Relaxed point defects in SrO3 (Aea2)

Each is one defect in a periodic cell, named by the atoms that it adds and removes. Nearby atoms may have rearranged, and its site needn't be the most stable one. Unless it was free, the lattice is the bulk crystal's, which may come from another functional.

One interstitial H atom (HO24Sr8, net moment 1 μB), relaxed in r2SCAN with the lattice free:
33
Lattice="5.9828 -0.0857 -5.8759 -0.0883 6.2975 -5.8735 12.319 -12.5949 11.9301" pbc="T T T"
O 6.042 2.99 -5.975
Sr 3.224 3.246 -5.97
O 8.149 0.661 -5.127
O 5.306 2.099 -5.094
O 5.289 -0.937 -3.297
O 3.046 3.171 -3.071
Sr 0.114 3.116 -3.03
H 6.392 0.391 -2.745
O 8.373 -2.302 -2.221
O 3.753 2.241 -2.21
O 5.029 -1.224 -1.97
O 12.101 -3.163 -0.091
O 3.073 0.006 -0.104
Sr 12.291 -6.267 0.02
Sr 9.013 -3.309 0.065
O 6.791 -2.304 0.713
O 14.485 -5.309 0.805
O 11.355 -4.035 0.798
O 3.952 -0.761 0.758
O 9.23 -3.13 2.835
O 12.272 -6.329 2.948
Sr 9.245 -6.269 3.02
Sr 6.129 -3.158 3.035
Sr 15.179 -6.329 3.069
O 14.513 -8.685 3.675
O 11.469 -7.233 3.742
O 7.04 -5.347 3.688
O 10.039 -3.963 3.661
O 9.099 -6.194 5.786
Sr 12.132 -6.486 6.098
O 13.17 -8.735 6.561
O 9.716 -7.212 6.587
O 13.065 -11.762 9.753
